Relaxed surfaces of ScWC2 (Fd-3m)

Miller indices refer to the conventional cell with roughly a = 8.9 Å. A slab's termination, or an adsorbate's site, needn't be the most stable one. Unless it was free, the lattice is the bulk crystal's, which may come from another functional.

A (100) slab (24 C, 12 Sc and 12 W atoms), relaxed in r2SCAN:
48
Lattice="6.308 0 0 0 6.308 0 0 0 26.1628" pbc="T T F"
C 0.133 0 7.455
C 3.021 0 7.455
Sc 4.731 1.573 7.456
C 0.104 3.154 7.529
C 3.05 3.154 7.529
Sc 4.731 4.735 7.456
W 1.577 1.568 7.737
W 1.577 4.74 7.737
C 4.731 1.63 9.734
C 1.577 1.657 9.666
C 1.577 4.651 9.666
C 4.731 4.678 9.734
Sc 3.202 0 9.795
Sc 6.26 0 9.795
W 3.307 3.154 9.807
W 6.155 3.154 9.807
C 3.223 3.154 11.895
C 6.239 3.154 11.895
C 3.213 0 12.019
C 6.249 0 12.019
W 4.731 1.544 12.007
Sc 1.577 1.575 11.976
Sc 1.577 4.733 11.976
W 4.731 4.764 12.007
C 4.731 1.518 14.144
C 4.731 4.79 14.144
W 3.187 0 14.155
W 6.275 0 14.155
Sc 3.156 3.154 14.187
Sc 6.306 3.154 14.187
C 1.577 1.508 14.268
C 1.577 4.8 14.268
C 0.053 0 16.429
C 3.101 0 16.429
W 1.577 1.424 16.355
Sc 4.731 1.529 16.368
Sc 4.731 4.779 16.368
W 1.577 4.884 16.355
C 0.08 3.154 16.497
C 3.074 3.154 16.497
W 3.163 3.154 18.425
W 6.299 3.154 18.425
C 1.577 1.681 18.634
C 1.577 4.627 18.634
Sc 3.158 0 18.707
Sc 6.304 0 18.707
C 4.731 1.71 18.708
C 4.731 4.598 18.708
